Relaxed structures: Im-3m Na(110) on P4132 Ta3Al2C(110)

6 cells of Na(110) on 1 of Ta3Al2C(110), with [1-1-1] along [001]; the film is strained by −2.8% and −2.8% in the plane and +2.4% along its normal. The learned potential PET-MAD placed the film on the substrate, for up to three pairs of terminations. DFT then relaxed up to 6 Å on each side of the interface, with the rest of the substrate held and the rest of the film rigid, and the same atoms of each slab alone.

The slab of P4132 Ta3Al2C(110) alone (24 Al, 12 C and 36 Ta atoms), relaxed in r2SCAN+rVV10:
72
Lattice="7.0432 0 0 0 9.9605 0 0 0 26.88" pbc="T T F"
Al 3.096 2.566 6.527
Al 2.177 9.879 6.528
Ta 3.729 5.295 6.551
Ta 1.552 7.143 6.555
Al 1.165 4.343 7.052
Al 4.117 8.104 7.053
C 6.161 1.239 7.568
Ta 5.579 3.314 7.748
Ta 6.744 9.128 7.752
Ta 6.161 6.221 8.018
Ta 4.267 0.771 8.347
Ta 1.005 1.717 8.35
C 4.362 4.998 8.485
C 0.919 7.442 8.489
Ta 2.645 6.223 8.997
Ta 3.231 3.319 9.377
Ta 2.053 9.127 9.373
C 2.641 1.244 9.731
Al 0.532 4.268 9.666
Al 4.75 8.178 9.661
Al 5.785 2.503 10.444
Al 6.537 9.941 10.444
Ta 4.976 5.361 10.553
Ta 0.306 7.083 10.554
Ta 3.846 0.402 11.349
Ta 1.435 2.086 11.349
Al 2.255 4.98 11.503
Al 3.028 7.47 11.503
Al 4.016 3.189 12.201
C 6.163 6.225 12.201
Al 1.267 9.262 12.201
Ta 6.724 4.132 12.598
Ta 5.601 8.318 12.598
Ta 6.163 1.245 12.996
C 4.402 0 13.447
C 0.88 2.49 13.447
Ta 4.402 5.774 13.447
Ta 0.88 6.676 13.447
Ta 2.641 1.245 13.898
Ta 2.08 4.132 14.295
Ta 3.203 8.318 14.295
Al 4.788 3.189 14.692
C 2.641 6.225 14.692
Al 0.494 9.262 14.692
Al 6.558 4.973 15.382
Al 5.767 7.478 15.382
Ta 4.959 0.417 15.555
Ta 0.324 2.074 15.555
Ta 3.817 5.351 16.348
Ta 1.465 7.101 16.348
Al 3.014 2.493 16.476
Al 2.268 9.958 16.476
C 6.163 1.245 17.19
Al 1.243 4.27 17.235
Al 4.04 8.181 17.235
Ta 5.563 3.31 17.558
Ta 6.763 9.141 17.558
Ta 6.163 6.226 17.893
C 4.431 5.012 18.407
C 0.852 7.439 18.407
Ta 4.482 0.753 18.518
Ta 0.8 1.737 18.518
Ta 2.641 6.226 18.928
Ta 3.227 3.32 19.165
Ta 2.056 9.131 19.164
C 2.641 1.245 19.391
Al 0.61 4.359 19.855
Al 4.673 8.092 19.855
Ta 5.076 5.321 20.337
Ta 0.207 7.13 20.337
Al 5.715 2.564 20.383
Al 6.61 9.887 20.383

The strained slab of Im-3m Na(110) alone (24 Na atoms), relaxed in r2SCAN+rVV10:
24
Lattice="7.0432 0 0 0 9.9605 0 0 0 22.4" pbc="T T F"
Na 0.862 1.252 6.758
Na 4.384 1.252 6.758
Na 3.21 4.572 6.758
Na 6.732 4.572 6.758
Na 2.036 7.892 6.758
Na 5.558 7.892 6.758
Na 2.032 2.91 9.71
Na 5.553 2.91 9.71
Na 0.858 6.23 9.71
Na 4.38 6.23 9.71
Na 3.206 9.55 9.71
Na 6.727 9.55 9.71
Na 0.859 1.255 12.693
Na 4.381 1.255 12.693
Na 3.207 4.575 12.693
Na 6.728 4.575 12.693
Na 2.033 7.895 12.693
Na 5.554 7.895 12.693
Na 2.034 2.913 15.642
Na 5.556 2.913 15.642
Na 0.86 6.233 15.642
Na 4.382 6.233 15.642
Na 3.208 9.553 15.642
Na 6.73 9.553 15.642

The interface (24 Al, 12 C, 24 Na and 36 Ta atoms), relaxed in r2SCAN+rVV10:
96
Lattice="7.0432 0 0 0 9.9605 0 0 0 38.4" pbc="T T F"
Al 6.452 4.919 6.77
Al 5.871 7.527 6.771
Ta 4.963 0.452 7.011
Ta 0.326 2.025 7.013
Al 3.097 2.484 7.682
Al 2.189 9.958 7.687
Ta 3.798 5.304 7.795
Ta 1.48 7.137 7.798
C 6.162 1.246 8.506
Al 1.278 4.3 8.476
Al 4.001 8.147 8.472
Ta 5.584 3.367 8.928
Ta 6.742 9.086 8.925
Ta 6.165 6.223 9.345
Ta 4.419 0.794 9.753
Ta 0.862 1.696 9.758
C 4.382 4.999 9.779
C 0.902 7.449 9.783
Ta 2.644 6.224 10.247
Ta 3.204 3.323 10.634
Ta 2.078 9.127 10.632
C 2.643 1.245 10.987
Al 0.504 4.274 11
Al 4.779 8.175 10.995
Al 5.773 2.491 11.712
Al 6.55 9.956 11.71
Ta 4.962 5.369 11.854
Ta 0.321 7.074 11.856
Ta 3.84 0.397 12.646
Ta 1.442 2.093 12.646
Al 2.255 4.98 12.795
Al 3.028 7.47 12.795
Al 4.016 3.189 13.494
C 6.163 6.225 13.494
Al 1.267 9.262 13.494
Ta 6.724 4.132 13.891
Ta 5.601 8.318 13.891
Ta 6.163 1.245 14.288
C 4.402 0 14.739
C 0.88 2.49 14.739
Ta 4.402 5.774 14.739
Ta 0.88 6.676 14.739
Ta 2.641 1.245 15.19
Ta 2.08 4.132 15.587
Ta 3.203 8.318 15.587
Al 4.798 3.194 15.983
C 2.641 6.226 16.003
Al 0.484 9.257 15.983
Al 6.542 4.988 16.703
Al 5.782 7.465 16.703
Ta 4.965 0.418 16.834
Ta 0.317 2.073 16.834
Ta 3.835 5.358 17.627
Ta 1.446 7.093 17.627
Al 2.26 0.001 17.746
Al 3.022 2.49 17.746
Al 1.26 4.283 18.446
Al 4.021 8.169 18.448
C 6.162 1.246 18.526
Ta 5.578 3.332 18.88
Ta 6.747 9.122 18.881
Ta 6.161 6.226 19.37
Ta 4.41 0.796 19.732
Ta 0.871 1.698 19.731
C 4.416 4.939 19.825
C 0.865 7.514 19.822
Ta 2.639 6.226 20.049
Ta 3.128 3.338 20.35
Ta 2.153 9.115 20.351
C 2.639 1.246 20.841
Al 0.552 4.292 20.879
Al 4.734 8.166 20.883
Na 5.471 2.673 22.453
Na 4.513 5.648 22.547
Na 0.688 6.848 22.503
Na 6.857 9.847 22.453
Na 1.89 2.727 23.133
Na 3.4 9.785 23.113
Na 6.742 4.572 25.575
Na 5.536 7.967 25.573
Na 3.217 4.641 25.786
Na 2.011 7.905 25.751
Na 0.814 1.167 25.909
Na 4.414 1.417 25.904
Na 2.025 2.954 28.688
Na 5.546 2.954 28.688
Na 0.851 6.275 28.688
Na 4.372 6.275 28.688
Na 3.199 9.595 28.688
Na 6.72 9.595 28.688
Na 0.852 1.292 31.638
Na 4.374 1.292 31.638
Na 3.2 4.612 31.638
Na 6.721 4.612 31.638
Na 2.026 7.932 31.638
Na 5.548 7.932 31.638

The slab of P4132 Ta3Al2C(110) alone (24 Al, 12 C and 36 Ta atoms), relaxed in r2SCAN+rVV10:
72
Lattice="7.0432 0 0 0 9.9605 0 0 0 28" pbc="T T F"
Al 6.452 4.919 6.949
Al 5.871 7.527 6.95
Ta 4.963 0.452 7.19
Ta 0.326 2.025 7.192
Al 3.097 2.484 7.861
Al 2.189 9.958 7.866
Ta 3.798 5.304 7.974
Ta 1.48 7.137 7.977
C 6.162 1.246 8.685
Al 1.278 4.3 8.655
Al 4.001 8.147 8.652
Ta 5.584 3.367 9.107
Ta 6.742 9.086 9.104
Ta 6.165 6.223 9.524
Ta 4.419 0.794 9.932
Ta 0.862 1.696 9.937
C 4.382 4.999 9.958
C 0.902 7.449 9.962
Ta 2.644 6.224 10.426
Ta 3.204 3.323 10.813
Ta 2.078 9.127 10.811
C 2.643 1.245 11.166
Al 0.504 4.274 11.179
Al 4.779 8.175 11.174
Al 5.773 2.491 11.891
Al 6.55 9.956 11.889
Ta 4.962 5.369 12.033
Ta 0.321 7.074 12.035
Ta 3.84 0.397 12.825
Ta 1.442 2.093 12.825
Al 2.255 4.98 12.974
Al 3.028 7.47 12.974
Al 4.016 3.189 13.673
C 6.163 6.225 13.673
Al 1.267 9.262 13.673
Ta 6.724 4.132 14.07
Ta 5.601 8.318 14.07
Ta 6.163 1.245 14.467
C 4.402 0 14.918
C 0.88 2.49 14.918
Ta 4.402 5.774 14.918
Ta 0.88 6.676 14.918
Ta 2.641 1.245 15.369
Ta 2.08 4.132 15.766
Ta 3.203 8.318 15.766
Al 4.797 3.194 16.16
C 2.641 6.225 16.181
Al 0.485 9.256 16.16
Al 6.541 4.986 16.881
Al 5.784 7.465 16.88
Ta 4.969 0.417 17.005
Ta 0.314 2.074 17.005
Ta 3.829 5.357 17.814
Ta 1.453 7.093 17.814
Al 2.261 0.001 17.922
Al 3.022 2.489 17.922
Al 1.271 4.286 18.619
Al 4.012 8.164 18.619
C 6.163 1.245 18.712
Ta 5.584 3.34 19.061
Ta 6.742 9.111 19.061
Ta 6.163 6.225 19.521
Ta 4.388 0.795 19.895
Ta 0.894 1.695 19.895
C 4.431 4.947 20.023
C 0.852 7.503 20.022
Ta 2.641 6.225 20.283
Ta 3.139 3.341 20.536
Ta 2.143 9.11 20.536
C 2.641 1.245 20.953
Al 0.554 4.228 21.05
Al 4.729 8.223 21.05

The interface (24 Al, 12 C, 24 Na and 36 Ta atoms), relaxed in r2SCAN+rVV10:
96
Lattice="7.0432 0 0 0 9.9605 0 0 0 38.4" pbc="T T F"
Al 1.283 4.194 6.641
Al 3.996 8.258 6.639
C 6.163 1.238 6.689
Ta 5.656 3.324 7.135
Ta 6.665 9.117 7.141
Ta 6.167 6.219 7.434
C 4.38 4.933 7.696
C 0.902 7.515 7.699
Ta 4.436 0.8 7.822
Ta 0.841 1.689 7.82
Ta 2.64 6.218 8.216
Ta 3.215 3.334 8.655
Ta 2.069 9.108 8.656
C 2.64 1.242 8.973
Al 0.504 4.283 9.064
Al 4.776 8.162 9.06
Al 5.776 2.494 9.778
Al 6.545 9.949 9.777
Ta 4.958 5.374 9.886
Ta 0.324 7.069 9.889
Ta 3.834 0.414 10.689
Ta 1.446 2.071 10.688
Al 2.267 4.989 10.822
Al 3.015 7.458 10.823
Al 4.008 3.194 11.536
C 6.161 6.224 11.517
Al 1.274 9.255 11.536
Ta 6.724 4.132 11.92
Ta 5.601 8.318 11.92
Ta 6.163 1.245 12.317
C 4.402 0 12.768
C 0.88 2.49 12.768
Ta 4.402 5.774 12.768
Ta 0.88 6.676 12.768
Ta 2.641 1.245 13.22
Ta 2.08 4.132 13.617
Ta 3.203 8.318 13.617
Al 4.788 3.189 14.014
C 2.641 6.225 14.014
Al 0.494 9.262 14.014
Al 6.549 4.98 14.712
Al 5.776 7.47 14.712
Ta 4.963 0.397 14.862
Ta 0.319 2.093 14.862
Ta 3.828 5.362 15.67
Ta 1.454 7.091 15.662
Al 3.026 2.493 15.802
Al 2.258 9.957 15.81
C 6.159 1.246 16.504
Al 1.261 4.285 16.52
Al 4.026 8.168 16.527
Ta 5.613 3.344 16.896
Ta 6.723 9.114 16.907
Ta 6.175 6.229 17.267
Ta 4.391 0.8 17.74
Ta 0.888 1.694 17.736
C 0.887 7.46 17.741
C 4.425 5.026 17.753
Ta 2.634 6.223 18.222
Ta 3.237 3.357 18.556
Ta 2.064 9.115 18.63
C 2.647 1.268 18.985
Al 0.508 4.325 19.073
Al 4.784 8.153 19.079
Al 6.595 0.005 19.736
Al 5.733 2.501 19.692
Ta 0.261 7.132 19.738
Ta 5.03 5.334 19.763
Ta 1.449 2.004 20.519
Ta 3.796 0.533 20.555
Al 2.451 4.774 20.779
Al 2.906 7.446 20.768
Na 5.473 8.286 22.386
Na 0.09 5.19 22.572
Na 1.585 9.273 22.695
Na 6.138 1.933 22.873
Na 2.946 2.637 23.177
Na 3.732 5.834 23.316
Na 4.071 0.356 25.545
Na 6.221 7.196 25.842
Na 0.501 0.61 25.947
Na 1.442 3.982 25.947
Na 5.019 3.84 26.009
Na 2.599 7.277 26.073
Na 2.704 2.239 28.846
Na 6.225 2.239 28.846
Na 0.356 5.559 28.846
Na 3.877 5.559 28.846
Na 1.53 8.879 28.846
Na 5.051 8.879 28.846
Na 0.357 0.581 31.795
Na 3.879 0.581 31.795
Na 1.531 3.901 31.795
Na 5.053 3.901 31.795
Na 2.705 7.222 31.795
Na 6.227 7.222 31.795

The slab of P4132 Ta3Al2C(110) alone (24 Al, 12 C and 36 Ta atoms), relaxed in r2SCAN+rVV10:
72
Lattice="7.0432 0 0 0 9.9605 0 0 0 28" pbc="T T F"
Al 3.996 8.258 6.949
C 6.163 1.238 6.998
Al 1.283 4.194 6.951
Ta 5.656 3.324 7.445
Ta 6.665 9.117 7.451
Ta 6.167 6.219 7.744
C 4.38 4.933 8.006
C 0.902 7.515 8.009
Ta 4.436 0.8 8.132
Ta 0.841 1.689 8.129
Ta 2.64 6.218 8.526
Ta 3.215 3.334 8.965
Ta 2.069 9.108 8.966
C 2.64 1.242 9.283
Al 0.504 4.283 9.374
Al 4.776 8.162 9.37
Al 5.776 2.494 10.088
Al 6.545 9.949 10.087
Ta 4.958 5.374 10.196
Ta 0.324 7.069 10.199
Ta 3.834 0.414 10.999
Ta 1.446 2.071 10.998
Al 2.267 4.989 11.131
Al 3.015 7.458 11.133
Al 4.008 3.194 11.846
C 6.161 6.224 11.827
Al 1.274 9.255 11.846
Ta 6.724 4.132 12.23
Ta 5.601 8.318 12.23
Ta 6.163 1.245 12.627
C 4.402 0 13.078
C 0.88 2.49 13.078
Ta 4.402 5.774 13.078
Ta 0.88 6.676 13.078
Ta 2.641 1.245 13.529
Ta 2.08 4.132 13.926
Ta 3.203 8.318 13.926
Al 4.788 3.189 14.323
C 2.641 6.225 14.323
Al 0.494 9.262 14.323
Al 6.549 4.98 15.022
Al 5.776 7.47 15.022
Ta 4.963 0.397 15.171
Ta 0.319 2.093 15.171
Ta 3.832 5.363 15.971
Ta 1.45 7.088 15.97
Al 3.031 2.492 16.123
Al 2.251 9.959 16.123
C 6.163 1.245 16.82
Al 1.262 4.277 16.834
Al 4.021 8.174 16.834
Ta 5.608 3.334 17.208
Ta 6.717 9.118 17.208
Ta 6.163 6.226 17.581
Ta 4.394 0.789 18.061
Ta 0.889 1.702 18.061
C 4.411 5.006 18.054
C 0.872 7.446 18.054
Ta 2.641 6.226 18.492
Ta 3.24 3.355 18.943
Ta 2.042 9.098 18.942
C 2.642 1.246 19.282
Al 0.491 4.309 19.379
Al 4.792 8.141 19.379
Al 5.732 2.49 20.04
Ta 5.002 5.324 20.047
Ta 0.28 7.126 20.046
Al 6.594 9.959 20.045
Ta 3.838 0.539 20.808
Ta 1.443 1.95 20.808
Al 2.332 4.96 21.072
Al 2.95 7.496 21.073
